Relaxed point defects in GeSi3Cd8O16 (C222)

Each is one defect in a periodic cell, named by the atoms that it adds and removes. Nearby atoms may have rearranged, and its site needn't be the most stable one. Unless it was free, the lattice is the bulk crystal's, which may come from another functional.

One O vacancy (Cd24Ge3O47Si9, charge +2), loosely relaxed in r2SCAN:
83
Lattice="0 0 9.877 -9.0888 -5.9428 0 9.0888 -5.9428 0" pbc="T T T"
Ge -3.009 -6.032 0.02
Cd 4.556 -3.066 0.569
Cd -1.442 -3.005 0.698
Cd 1.501 -8.944 0.877
O 4.142 -5.232 0.854
O -4.012 -6.951 1.145
O -1.009 -0.905 1.067
O 1.011 -11.025 1.187
O 1.966 -6.819 1.214
O -2.078 -5.051 1.166
O -2.415 -9.837 1.387
O -0.617 -8.036 1.44
O 0.613 -3.893 1.408
O 2.447 -2.131 1.385
O 5.476 -8.078 1.464
O -5.487 -3.878 1.576
Cd -6.033 -6.001 1.836
Cd 6.099 -5.981 1.85
Cd -0.061 -5.944 1.9
Si -1.556 -8.925 2.448
Si 1.523 -2.99 2.43
Si -4.527 -2.973 2.546
Cd 3.094 -5.918 3.082
Cd -0.007 -11.874 3.176
Cd -3.079 -5.929 3.175
O -2.544 -8.054 3.437
O 2.485 -3.859 3.442
O -0.605 -9.741 3.521
O 0.587 -2.121 3.466
O 3.656 -7.984 3.55
O -3.59 -3.825 3.581
O 0.975 -6.778 3.938
O 7.001 -6.84 3.92
O -5.24 -6.735 3.917
O -0.986 -5.101 3.947
O 5.19 -5.001 3.912
O -7.141 -4.96 4.081
Cd -4.625 -8.853 4.211
Cd 1.554 -8.816 4.252
Cd -1.504 -2.99 4.302
Si -0.017 -5.957 4.946
Si 6.113 -5.9 4.919
Si -6.13 -5.868 4.988
Cd -1.689 -8.853 5.465
Cd 1.478 -2.942 5.545
Cd -4.498 -2.945 5.624
O 7.17 -5.06 5.899
O -0.915 -6.885 5.957
O -7.084 -6.768 5.986
O 5.129 -6.699 5.984
O -5.155 -5.045 6.005
O 0.896 -5.044 5.958
O 2.426 -8.14 6.35
O -3.642 -8.014 6.32
O 3.548 -3.768 6.29
O -2.513 -3.843 6.421
O -0.609 -2.148 6.375
Cd 2.993 -5.867 6.457
Cd -3.055 -5.941 6.724
Cd 0.019 -0.078 6.723
Si 4.522 -2.966 7.343
Si -1.567 -2.963 7.426
Si 2.156 -8.383 7.933
Cd -0.05 -5.903 8
Cd 6.146 -5.895 7.972
Cd -6.036 -5.936 8.05
O 5.461 -3.902 8.314
O -5.438 -8.05 8.427
O -2.505 -2.023 8.413
O 0.726 -7.926 8.521
O -0.67 -3.824 8.493
O -0.854 -10.922 8.637
O 2.542 -9.788 8.604
O 3.385 -7.342 8.628
O 2.059 -5.033 8.62
O -2.002 -6.9 8.727
O 1.031 -0.916 8.72
O -4 -5.113 8.757
Cd -1.432 -8.915 9.225
Cd 1.537 -2.981 9.195
Cd -4.361 -3.089 9.411
Ge 2.877 -6.033 9.808
Ge -9.048 -5.937 9.857

One Si vacancy (Cd24Ge3O48Si8, charge -4), relaxed in r2SCAN:
83
Lattice="0 0 9.877 -9.0888 -5.9428 0 9.0888 -5.9428 0" pbc="T T T"
Ge 3.049 -5.919 0.051
Ge -0.02 -0.027 0.054
Cd 1.508 -8.914 0.411
Cd -4.488 -8.895 0.6
Cd -1.581 -2.989 0.599
O -4.071 -6.804 1.089
O -1.991 -5.079 1.09
O 0.928 -10.965 1.209
O 2.096 -6.865 1.202
O 4.005 -4.972 1.204
O -0.978 -0.973 1.206
O -2.487 -9.808 1.441
O 5.513 -8.015 1.442
O 0.606 -3.859 1.443
O 2.423 -2.082 1.443
O -0.744 -7.957 1.465
O -5.314 -3.928 1.466
Cd 0.045 -5.978 1.801
Cd -6.107 -5.905 1.799
Cd 6.06 -5.941 1.886
Si -1.581 -8.903 2.469
Si -4.48 -2.979 2.47
Si 1.514 -2.971 2.477
Cd -3.032 -5.941 3.109
Cd 2.977 -6.01 3.248
Cd 0.054 -11.815 3.254
O -0.651 -9.771 3.466
O -2.556 -8.057 3.493
O 3.676 -8.056 3.466
O -3.505 -3.824 3.494
O 2.45 -3.843 3.505
O 0.58 -2.1 3.507
O -5.133 -6.88 3.844
O -0.927 -5.005 3.844
O 0.892 -6.812 3.921
O -6.95 -5.072 3.921
O 7.083 -6.723 3.95
O 5.037 -5.161 3.951
Cd 4.558 -3.023 4.305
Cd -1.528 -2.918 4.305
Cd 1.518 -8.913 4.662
Si -6.017 -5.992 4.896
Si -0.043 -5.893 4.895
Si 6.06 -5.942 4.973
Cd -1.452 -8.891 5.635
Cd 4.484 -8.938 5.635
Cd 1.514 -2.971 5.59
O -6.92 -6.873 5.933
O -1.046 -6.729 5.871
O -5.012 -5.157 5.871
O 0.862 -5.013 5.932
O 5.32 -6.944 5.997
O 6.801 -4.942 5.998
O 0.362 -9.887 6.204
O 2.671 -7.945 6.212
O -3.655 -8.081 6.325
O -2.402 -3.807 6.322
O 3.567 -3.884 6.407
O -0.537 -2.061 6.409
Cd 0.015 -11.832 6.725
Cd 3.014 -5.996 6.719
Cd -3.03 -5.943 6.685
Si -1.497 -2.966 7.394
Si 4.528 -2.98 7.394
Cd 0.017 -5.984 8.01
Cd -6.077 -5.91 8.01
Cd 6.059 -5.946 8.007
O -5.481 -8.002 8.397
O -0.579 -3.89 8.396
O 5.425 -3.841 8.453
O -2.395 -2.105 8.452
O -2.223 -6.965 8.644
O -3.838 -4.918 8.642
O 2.541 -9.997 8.736
O 0.476 -7.849 8.724
O -1.085 -11.05 8.823
O 4.116 -6.783 8.821
O 2.098 -4.985 8.767
O 0.93 -0.962 8.77
Cd -1.354 -8.908 9.127
Cd 4.366 -8.925 9.123
Cd 1.511 -2.975 9.248
Ge -3.031 -5.941 9.814

One Si vacancy (Cd24Ge3O48Si8, charge -3, atomic moments summing to 0.9 μB), loosely relaxed in r2SCAN:
83
Lattice="0 0 9.877 -9.0888 -5.9428 0 9.0888 -5.9428 0" pbc="T T T"
Ge -0.016 -0.022 0.042
Ge 3.045 -5.908 0.051
Cd -4.503 -8.897 0.602
Cd 1.494 -8.894 0.647
Cd -1.546 -2.984 0.605
O -4.053 -6.824 1.096
O -2.023 -5.052 1.09
O 0.956 -10.985 1.195
O 2.082 -6.824 1.216
O 4.016 -4.972 1.194
O -0.979 -0.963 1.19
O -2.464 -9.8 1.42
O 5.493 -8.025 1.415
O -5.366 -3.913 1.426
O 0.599 -3.852 1.438
O 2.424 -2.087 1.436
O -0.71 -7.955 1.457
Cd -6.085 -5.93 1.829
Cd 0.021 -5.95 1.829
Cd 6.06 -5.94 1.865
Si -4.506 -2.982 2.445
Si -1.562 -8.904 2.46
Si 1.513 -2.97 2.474
Cd -3.028 -5.948 3.125
Cd 0.048 -11.828 3.247
Cd 2.982 -5.998 3.253
O -0.616 -9.771 3.444
O 3.641 -8.064 3.439
O -2.529 -8.062 3.492
O -3.54 -3.833 3.473
O 2.448 -3.841 3.504
O 0.576 -2.1 3.503
O -5.113 -6.874 3.863
O 0.889 -6.816 3.918
O 7.061 -6.75 3.933
O -6.941 -5.075 3.904
O 5.053 -5.142 3.93
O -0.944 -5.018 3.87
Cd 4.564 -3.019 4.305
Cd -1.534 -2.93 4.297
Cd 1.52 -8.917 4.657
Si -6.023 -5.988 4.895
Si -0.036 -5.906 4.907
Si 6.056 -5.944 4.953
Cd -1.44 -8.905 5.618
Cd 4.492 -8.932 5.6
Cd 1.517 -2.979 5.587
O -6.94 -6.869 5.922
O -1.018 -6.747 5.903
O -5.045 -5.146 5.898
O 0.882 -5.028 5.936
O 5.275 -6.914 5.979
O 6.837 -4.971 5.977
O 0.382 -9.901 6.211
O 2.671 -7.968 6.23
O -3.637 -8.07 6.331
O -2.426 -3.824 6.333
O 3.577 -3.873 6.413
O -0.546 -2.086 6.408
Cd -0.024 -11.852 6.69
Cd 3.034 -5.999 6.707
Cd -3.031 -5.948 6.686
Si -4.559 -8.903 7.396
Si -1.5 -2.992 7.396
Cd -6.131 -5.862 7.95
Cd 0.065 -6.041 7.987
Cd 6.058 -5.938 7.992
O -5.473 -7.97 8.394
O -0.588 -3.919 8.399
O -2.409 -2.122 8.445
O 5.441 -3.819 8.45
O -2.12 -6.889 8.662
O -3.983 -4.989 8.668
O -1.081 -11.051 8.808
O 2.509 -9.876 8.774
O 0.529 -7.943 8.785
O 4.106 -6.773 8.815
O 2.071 -4.999 8.767
O 0.969 -0.931 8.762
Cd -1.398 -8.92 9.138
Cd 4.462 -8.885 9.143
Cd 1.514 -2.968 9.229
Ge -3.042 -5.938 9.821

One Ge vacancy (Cd24Ge2O48Si9, charge -4), loosely relaxed in r2SCAN:
83
Lattice="0 0 9.877 -9.0888 -5.9428 0 9.0888 -5.9428 0" pbc="T T T"
Cd 1.468 -8.984 0.628
Cd 4.546 -2.974 0.636
Cd -1.466 -2.906 0.629
O 2.011 -6.909 1.093
O -2.007 -4.981 1.093
O 1.132 -10.899 1.215
O -3.988 -6.827 1.181
O 3.993 -5.064 1.181
O -1.121 -1 1.227
O 5.247 -7.889 1.385
O -5.245 -3.998 1.387
O -2.565 -9.689 1.534
O -0.69 -7.965 1.463
O 0.693 -3.923 1.468
O 2.568 -2.201 1.533
Cd -6.157 -5.975 1.752
Cd 6.17 -5.916 1.751
Cd 0.002 -5.945 1.859
Si -4.542 -2.972 2.422
Si -1.572 -8.851 2.519
Si 1.577 -3.037 2.523
Cd -9.084 -5.944 2.78
Cd 3.079 -6.004 3.144
Cd -3.071 -5.883 3.144
O -0.628 -9.763 3.499
O 3.517 -8.153 3.46
O -3.512 -3.733 3.458
O 0.636 -2.124 3.505
O -2.447 -7.967 3.588
O 2.454 -3.921 3.589
O -5.065 -6.824 3.942
O 0.937 -6.824 3.922
O 6.941 -6.824 3.932
O -6.941 -5.063 3.929
O -0.933 -5.06 3.922
O 5.07 -5.059 3.944
Cd 1.453 -8.976 4.22
Cd -1.449 -2.908 4.22
Cd 4.545 -2.971 4.328
Si -6.032 -5.942 4.936
Si 0.002 -5.942 4.936
Si 6.035 -5.942 4.938
Cd -4.541 -2.97 5.544
Cd -1.45 -8.976 5.649
Cd 1.452 -2.907 5.655
O -6.933 -6.825 5.946
O -0.933 -6.825 5.95
O 5.069 -6.825 5.931
O -5.066 -5.057 5.926
O 6.94 -5.059 5.946
O 0.937 -5.06 5.951
O 2.449 -7.967 6.283
O -2.447 -3.918 6.285
O 0.631 -9.764 6.372
O -3.515 -8.151 6.413
O 3.515 -3.733 6.414
O -0.629 -2.12 6.373
Cd -3.073 -6.002 6.727
Cd 3.074 -5.882 6.727
Cd 9.087 -5.942 7.099
Si 1.574 -8.851 7.351
Si -1.572 -3.034 7.352
Si 4.544 -2.97 7.449
Cd 0.001 -5.942 8.013
Cd 6.161 -5.973 8.121
Cd -6.162 -5.913 8.118
O 2.567 -9.687 8.339
O -2.564 -2.199 8.341
O 0.691 -7.964 8.406
O -0.689 -3.921 8.407
O -5.246 -7.889 8.487
O 5.248 -3.995 8.486
O -1.129 -10.898 8.66
O 3.99 -6.826 8.69
O -3.989 -5.061 8.691
O 1.128 -0.992 8.655
O -2.009 -6.907 8.778
O 2.011 -4.978 8.781
Cd -1.469 -8.983 9.238
Cd -4.544 -2.972 9.237
Cd 1.47 -2.901 9.246
Ge -3.021 -5.944 9.875
Ge 3.023 -5.945 9.875

One Ge vacancy (Cd24Ge2O48Si9, charge -3, atomic moments summing to 0.9 μB), loosely relaxed in r2SCAN:
83
Lattice="0 0 9.877 -9.0888 -5.9428 0 9.0888 -5.9428 0" pbc="T T T"
Cd 1.475 -9.022 0.632
Cd -4.542 -8.914 0.621
Cd -1.462 -2.866 0.615
O 2.01 -6.923 1.096
O -2.007 -4.962 1.093
O 1.132 -10.989 1.176
O -3.98 -6.827 1.173
O 3.981 -5.058 1.172
O -1.136 -0.892 1.185
O 5.32 -7.931 1.401
O -5.308 -3.955 1.404
O 0.661 -3.899 1.447
O -2.549 -9.691 1.51
O -0.661 -7.984 1.45
O 2.554 -2.197 1.508
Cd -6.112 -5.984 1.779
Cd 0.001 -5.941 1.85
Cd 6.104 -5.897 1.787
Si -4.539 -2.97 2.439
Si -1.558 -8.858 2.504
Si 1.561 -3.026 2.501
Cd -9.08 -5.937 2.84
Cd 3.058 -5.992 3.15
Cd -3.056 -5.892 3.148
O -0.608 -9.766 3.484
O 3.542 -8.124 3.474
O -3.533 -3.759 3.476
O 0.61 -2.116 3.479
O -2.438 -7.978 3.573
O 2.439 -3.906 3.572
O -5.087 -6.823 3.935
O 0.937 -6.825 3.921
O 6.969 -6.823 3.924
O -6.962 -5.059 3.928
O -0.932 -5.061 3.92
O 5.092 -5.06 3.938
Cd 1.469 -8.959 4.253
Cd -4.544 -8.913 4.312
Cd -1.464 -2.927 4.252
Si -6.05 -5.943 4.936
Si 0.002 -5.943 4.937
Si 6.056 -5.943 4.936
Cd -1.465 -8.96 5.622
Cd -4.543 -2.972 5.559
Cd 1.469 -2.926 5.622
O -6.956 -6.829 5.948
O 5.091 -6.826 5.933
O -5.086 -5.061 5.934
O 6.966 -5.061 5.95
O -0.931 -6.826 5.953
O 0.936 -5.061 5.952
O 2.437 -7.982 6.301
O -2.438 -3.906 6.299
O 0.607 -9.774 6.398
O -3.536 -8.125 6.394
O 3.542 -3.764 6.397
O -0.607 -2.118 6.391
Cd -3.056 -5.993 6.722
Cd 3.055 -5.895 6.721
Cd 0.004 -0.007 7.049
Si -4.541 -8.915 7.431
Si 1.559 -8.862 7.373
Si -1.557 -3.028 7.369
Cd 0 -5.945 8.024
Cd 6.101 -5.988 8.084
Cd -6.113 -5.904 8.092
O 2.553 -9.691 8.366
O 0.66 -7.989 8.427
O -0.66 -3.903 8.423
O -2.547 -2.195 8.364
O -5.311 -7.932 8.467
O 5.32 -3.953 8.469
O -1.143 -10.997 8.702
O 3.98 -6.831 8.697
O -3.98 -5.059 8.696
O 1.133 -0.896 8.707
O -2.007 -6.925 8.777
O 2.009 -4.965 8.776
Cd 1.479 -2.865 9.238
Cd -1.467 -9.022 9.254
Cd -4.542 -2.973 9.25
Ge -3.001 -5.943 9.873
Ge 3.003 -5.945 9.874

One interstitial O atom (Cd24Ge3O49Si9, charge -2), relaxed in r2SCAN:
85
Lattice="0 0 9.877 -9.0888 -5.9428 0 9.0888 -5.9428 0" pbc="T T T"
Cd 1.695 -8.842 0.45
Cd 4.696 -3.104 0.588
Cd -1.408 -2.987 0.679
O 1.044 -10.872 1.105
O -4.03 -6.916 1.082
O 2.085 -6.839 1.216
O -2.023 -5.081 1.18
O 3.225 -4.511 1.176
O -0.895 -0.883 1.165
O -2.391 -9.843 1.432
O -0.618 -8.007 1.383
O -5.404 -3.85 1.48
O 2.239 -1.917 1.541
O 0.514 -3.814 1.575
O -3.409 -2.272 1.561
Cd 0.068 -5.951 1.836
Cd 6.118 -6.024 1.837
Cd -6.02 -5.905 1.85
Si -1.482 -8.921 2.427
Si -4.476 -3.02 2.539
Si 1.465 -2.912 2.564
Cd -9.044 -5.93 3.148
Cd 3.011 -5.855 3.101
Cd -2.992 -5.975 3.154
O -0.522 -9.77 3.449
O -2.442 -8.084 3.468
O 3.692 -7.993 3.488
O -3.644 -3.919 3.631
O 2.411 -3.736 3.636
O 0.498 -2.079 3.616
O -5.079 -6.805 3.909
O 0.944 -6.798 3.91
O -6.957 -5.06 3.934
O -0.945 -5.059 3.938
O 5.087 -5.087 3.885
O 6.96 -6.834 3.954
Cd 1.554 -8.897 4.188
Cd -1.518 -2.971 4.324
Cd 4.535 -2.975 4.255
Si -6.015 -5.945 4.939
Si 0 -5.942 4.935
Si 6.011 -5.943 4.941
Cd -1.517 -8.91 5.546
Cd 4.533 -8.913 5.631
Cd 1.555 -2.991 5.68
O -6.957 -6.829 5.943
O -0.955 -6.818 5.928
O 6.953 -5.045 5.929
O 5.087 -6.801 5.995
O -5.08 -5.085 5.972
O 0.946 -5.091 5.963
O 0.491 -9.807 6.242
O 2.405 -8.155 6.234
O -3.638 -7.977 6.26
O 3.687 -3.894 6.396
O -2.435 -3.801 6.406
O -0.513 -2.116 6.419
Cd -9.037 -5.954 6.729
Cd -2.994 -5.91 6.72
Cd 3.009 -6.038 6.776
Si 1.451 -8.975 7.303
Si -4.482 -8.869 7.349
Si -1.471 -2.964 7.443
Cd -6.013 -5.97 8.031
Cd 0.07 -5.935 8.037
Cd 6.13 -5.853 8.035
O 2.204 -9.982 8.328
O -3.436 -9.621 8.347
O 0.488 -8.073 8.282
O -5.41 -8.025 8.399
O -2.37 -2.037 8.441
O -0.605 -3.877 8.486
O -0.894 -10.988 8.708
O 3.171 -7.406 8.701
O -2.035 -6.788 8.696
O 2.094 -5.048 8.663
O -4.029 -4.93 8.796
O 1.041 -1.009 8.773
Cd -1.428 -8.887 9.197
Cd 4.719 -8.727 9.31
Cd 1.691 -3.042 9.412
Ge 3.133 -5.952 9.875
O 4.949 -5.998 9.867
Ge -8.988 -5.936 9.875
Ge -3.034 -5.925 9.875

One interstitial O atom (Cd24Ge3O49Si9, charge -1, atomic moments summing to 0.9 μB), loosely relaxed in r2SCAN:
85
Lattice="0 0 9.877 -9.0888 -5.9428 0 9.0888 -5.9428 0" pbc="T T T"
Ge 3.083 -5.938 0.013
Cd 1.633 -8.889 0.53
Cd -4.426 -8.96 0.574
Cd -1.409 -2.991 0.695
O 1.033 -10.917 1.127
O -4.018 -6.883 1.109
O 2.074 -6.864 1.183
O -2.015 -5.066 1.171
O -0.922 -0.898 1.15
O 3.444 -4.629 1.255
O -2.425 -9.852 1.427
O -0.62 -8.038 1.388
O -5.411 -3.86 1.469
O 0.585 -3.864 1.512
O 2.308 -1.983 1.5
O 5.637 -8.181 1.552
Cd 0.041 -5.973 1.849
Cd 6.108 -6.016 1.869
Cd -6.034 -5.926 1.861
Si -1.505 -8.942 2.43
Si -4.493 -3.02 2.537
Si 1.486 -2.942 2.531
Cd -3.003 -5.974 3.163
Cd -9.059 -5.946 3.156
Cd 3.006 -5.899 3.159
O -0.546 -9.787 3.457
O -2.454 -8.085 3.466
O 3.661 -8.02 3.499
O -3.642 -3.913 3.617
O 2.418 -3.764 3.613
O 0.499 -2.106 3.554
O -5.097 -6.808 3.909
O 0.943 -6.809 3.917
O 6.977 -6.839 3.947
O -6.977 -5.06 3.935
O -0.942 -5.064 3.931
O 5.096 -5.089 3.891
Cd 1.53 -8.909 4.233
Cd 4.529 -2.978 4.249
Cd -1.527 -2.98 4.324
Si -6.031 -5.943 4.938
Si 0 -5.942 4.938
Si 6.031 -5.943 4.934
Cd -1.529 -8.901 5.543
Cd 4.532 -8.909 5.636
Cd 1.531 -2.976 5.641
O -6.978 -6.825 5.941
O -0.948 -6.815 5.94
O 6.981 -5.046 5.918
O 5.101 -6.795 5.986
O -5.098 -5.079 5.97
O 0.946 -5.08 5.961
O 0.495 -9.77 6.305
O 2.423 -8.117 6.275
O -3.636 -7.979 6.273
O 3.662 -3.867 6.387
O -2.445 -3.803 6.409
O -0.54 -2.097 6.409
Cd 3.013 -5.985 6.723
Cd -9.045 -5.936 6.711
Cd -3.004 -5.912 6.711
Si 1.476 -8.944 7.341
Si -4.494 -8.867 7.352
Si -1.492 -2.946 7.44
Cd -6.03 -5.954 8.019
Cd 0.045 -5.91 8.026
Cd 6.147 -5.86 7.982
O 2.281 -9.912 8.373
O -5.417 -8.02 8.411
O 0.577 -8.017 8.357
O 5.621 -3.708 8.352
O -2.406 -2.035 8.445
O -0.6 -3.844 8.481
O 3.411 -7.285 8.646
O -0.905 -10.966 8.714
O -2.019 -6.805 8.702
O 2.091 -5.025 8.696
O 1.028 -0.967 8.747
O -4.019 -4.983 8.768
Cd -1.426 -8.882 9.185
Cd 1.627 -2.997 9.338
Cd -4.384 -2.904 9.33
O 4.918 -6.003 9.836
Ge -9.016 -5.937 9.874
Ge -3.016 -5.934 9.876

One interstitial Cd atom (Cd25Ge3O48Si9, charge +2), loosely relaxed in r2SCAN:
85
Lattice="0 0 9.877 -9.0888 -5.9428 0 9.0888 -5.9428 0" pbc="T T T"
Cd 3.023 -2.128 0.109
Ge 0.062 -0.059 0.117
Cd -3.674 -9.093 0.659
Cd 1.575 -8.824 0.681
Cd -1.71 -3.057 0.808
O -4.2 -6.955 0.945
O 3.944 -4.687 1.069
O 0.97 -10.903 1.204
O 2.087 -6.7 1.15
O -2.119 -5.193 1.165
O -0.928 -1.041 1.201
O -1.96 -10.146 1.389
O -0.497 -8.076 1.383
O 5.427 -7.989 1.439
O -5.486 -3.76 1.377
O 0.536 -3.791 1.449
Cd -0.006 -5.948 1.827
O 2.062 -1.728 1.875
Cd 6.107 -6.032 1.963
Cd -6.044 -5.725 2.01
Si -1.332 -9.018 2.424
Si 4.517 -8.886 2.464
Si 1.325 -2.959 2.633
Cd -3.024 -6.039 3.146
O -2.556 -8.213 3.15
Cd 3.009 -5.915 3.163
Cd 0.022 -0.073 3.239
O -3.653 -3.894 3.421
O 3.601 -8.027 3.507
O 2.393 -3.837 3.509
O -0.471 -9.753 3.596
O 0.36 -2.258 3.755
O -5.083 -6.808 3.937
O 0.951 -6.827 3.889
O -0.986 -5.145 3.878
O 5.133 -5.111 3.9
O 7.001 -6.877 3.982
O -7.019 -5.068 3.976
Cd 4.511 -3.004 4.17
Cd 1.551 -8.899 4.319
Cd -1.642 -3.073 4.291
Si -6.056 -5.964 4.949
Si -0.011 -5.977 4.896
Si 6.05 -5.975 4.963
Cd -1.453 -8.991 5.542
Cd 4.499 -8.902 5.552
Cd 1.546 -3.017 5.67
O -0.962 -6.871 5.891
O -7.027 -6.827 5.949
O -5.104 -5.072 5.936
O 0.902 -5.105 5.946
O 5.095 -6.821 5.981
O 7.032 -5.129 5.964
O -3.469 -8.141 6.146
O 3.658 -3.865 6.346
O -2.537 -3.785 6.272
O 2.466 -8.053 6.357
O 0.583 -9.819 6.465
Cd -3.046 -5.991 6.643
Cd 3.025 -5.938 6.709
Cd -0.007 -0.078 6.71
O -0.421 -2.269 6.827
Si -4.392 -8.922 7.247
Si 1.558 -8.912 7.407
Si -1.693 -3.079 7.472
Cd -0.06 -6.048 7.911
Cd -6.055 -5.803 7.906
Cd 6.072 -5.974 8.021
O -5.196 -7.817 8.129
O 5.582 -3.828 8.347
O 2.475 -9.745 8.474
O 0.685 -7.996 8.451
O -1.085 -4.207 8.514
O -2.554 -2.141 8.492
O -0.896 -11.163 8.716
O -2.099 -7.023 8.704
O -3.988 -5 8.668
O 1.935 -4.915 8.692
O 4 -6.699 8.763
Cd -1.23 -9.021 9.015
Cd 0.754 -3.144 8.976
O 1.219 -1.006 8.983
Cd 4.485 -8.844 9.193
Ge -3.065 -6.004 9.78
Ge 3.003 -5.734 9.86

One interstitial Cd atom (Cd25Ge3O48Si9, charge +1, atomic moments summing to 0.7 μB), relaxed in r2SCAN:
85
Lattice="0 0 9.877 -9.0888 -5.9428 0 9.0888 -5.9428 0" pbc="T T T"
Cd 3.009 -2.025 0.054
Ge 0.047 -0.047 0.1
Cd -3.831 -9.154 0.741
Cd 1.542 -8.843 0.654
Cd -1.67 -3.058 0.79
O -4.199 -6.936 0.972
O 2.048 -6.751 1.14
O 0.96 -10.899 1.192
O -2.11 -5.191 1.163
O 4.077 -4.974 1.156
O -0.934 -1.022 1.201
O -2.005 -10.116 1.381
O -0.523 -8.062 1.383
O 5.464 -8.037 1.449
O -5.503 -3.746 1.391
O 0.541 -3.798 1.459
Cd -0.004 -5.946 1.826
O 2.004 -1.674 1.87
Cd 6.108 -6.05 1.962
Cd -6.036 -5.718 2.007
Si -1.351 -9.012 2.418
Si 4.525 -8.897 2.474
Si 1.326 -2.939 2.625
Cd -3.02 -6.042 3.14
O -2.545 -8.208 3.192
Cd 3.021 -5.91 3.154
Cd 0.033 -0.082 3.226
O -3.665 -3.912 3.443
O 3.624 -8.019 3.517
O 2.421 -3.808 3.477
O -0.466 -9.76 3.569
O 0.35 -2.273 3.761
O -5.083 -6.804 3.939
O 0.966 -6.813 3.883
O -0.986 -5.146 3.884
O 5.139 -5.102 3.931
O 6.998 -6.879 3.989
O -7.009 -5.05 3.963
Cd 4.519 -2.998 4.182
Cd 1.555 -8.887 4.301
Cd -1.649 -3.078 4.305
Si -6.056 -5.951 4.94
Si -0.003 -5.974 4.896
Si 6.056 -5.975 4.976
Cd -1.428 -9.004 5.528
Cd 4.495 -8.891 5.569
Cd 1.544 -3.002 5.664
O -0.943 -6.878 5.887
O -7.037 -6.807 5.931
O -5.1 -5.06 5.925
O 0.908 -5.098 5.943
O 5.096 -6.818 5.993
O 7.043 -5.138 5.979
O -3.428 -8.178 6.129
O 2.44 -8.031 6.348
O -2.541 -3.795 6.29
O 0.605 -9.835 6.433
O 3.633 -3.825 6.369
Cd -3.051 -6.01 6.651
Cd 3.032 -5.921 6.714
Cd -0.01 -0.083 6.726
O -0.425 -2.273 6.787
Si -4.387 -8.893 7.247
Si 1.538 -8.904 7.394
Si -1.676 -3.077 7.47
Cd -0.056 -6.055 7.913
Cd -6.068 -5.753 7.882
Cd 6.064 -5.967 8.039
O -5.111 -7.7 8.072
O 0.625 -8.027 8.432
O 5.533 -3.824 8.37
O 2.473 -9.71 8.466
O -1.049 -4.194 8.512
O -2.524 -2.133 8.492
O -0.923 -11.138 8.716
O -2.102 -6.986 8.68
O 4.001 -6.761 8.736
O -3.99 -4.983 8.684
O 1.974 -4.984 8.701
O 1.192 -0.968 8.93
Cd 0.823 -3.182 8.984
Cd -1.323 -9.004 9.064
Cd 4.512 -8.859 9.218
Ge -3.072 -6.004 9.787
Ge 3.024 -5.82 9.872

One interstitial Si atom (Cd24Ge3O48Si10, charge +4), loosely relaxed in r2SCAN:
85
Lattice="0 0 9.877 -9.0888 -5.9428 0 9.0888 -5.9428 0" pbc="T T T"
Cd -1.526 -2.98 0.478
Cd 1.635 -8.941 0.659
Cd 4.362 -2.948 0.665
O 1.994 -6.815 1.125
O 4.015 -5.081 1.11
O -2.087 -4.993 1.067
O -0.976 -0.96 1.061
O 0.951 -10.967 1.182
O -4.018 -6.868 1.19
O 5.43 -8.119 1.326
O 0.617 -3.788 1.313
Cd 6.05 -6.1 1.39
O -2.718 -9.846 1.524
O -0.391 -7.985 1.535
Cd -0.033 -5.793 1.463
O -5.487 -3.887 1.515
O 2.398 -2.027 1.492
Cd -6.075 -5.935 1.841
Si 1.5 -2.999 2.439
Si 4.535 -8.884 2.456
Cd 3.02 -5.935 3.032
Si -2.453 -9.65 3.071
Si -0.647 -8.237 3.075
Cd -3.099 -5.831 3.081
Cd 0.036 -0.145 3.076
O -0.817 -9.869 3.428
O 3.579 -7.952 3.443
O 2.488 -3.905 3.412
O -2.277 -8.028 3.479
O -3.594 -3.716 3.538
O 0.525 -2.258 3.531
O 6.972 -6.668 3.762
O -0.941 -5.275 3.752
O -5.021 -6.713 3.939
O -7.13 -5.185 3.943
O 5.596 -4.504 4.028
O 0.392 -7.467 4.052
Cd -1.531 -2.988 4.145
Cd 1.933 -9.077 4.566
Cd 4.123 -2.816 4.575
Si -0.174 -6.085 4.931
Si -6.075 -5.952 4.948
Si 6.221 -5.844 4.936
Cd 4.696 -8.81 5.648
O 1.074 -5.332 5.604
Cd 1.343 -3.106 5.63
O 5.025 -6.597 5.705
O -6.894 -6.968 5.929
O -5.252 -4.943 5.935
O 7.181 -5.141 6.037
O -1.122 -6.729 6.077
O -2.446 -3.857 6.245
O -0.598 -2.113 6.25
O 0.598 -9.761 6.442
O -3.645 -8.086 6.447
Cd -1.519 -8.914 6.459
O 2.57 -8.101 6.478
O 3.473 -3.808 6.472
Cd -8.961 -5.993 6.66
Cd 3.019 -5.955 6.715
Cd -3.182 -5.911 6.672
Si -1.525 -2.984 7.288
Si 1.558 -8.922 7.496
Si 4.481 -2.99 7.495
Cd -6.073 -5.956 8.02
Cd -0.055 -5.977 8.035
Cd 6.075 -5.939 7.996
O -0.582 -3.863 8.3
O -2.469 -2.107 8.302
O 2.433 -9.834 8.532
O -5.49 -8.023 8.528
O 0.614 -8.022 8.474
O 5.421 -3.895 8.471
O 4.043 -6.864 8.713
O -4.025 -5.084 8.674
O 1.981 -5.051 8.691
O 0.965 -0.876 8.666
O -1.052 -10.892 8.818
O -2.018 -6.961 8.827
Cd 1.482 -2.954 9.147
Cd -4.546 -3.012 9.167
Cd -1.545 -8.931 9.568
Ge 0.017 -11.851 9.846
Ge 3.003 -5.954 9.814
Ge -3.076 -5.992 9.856
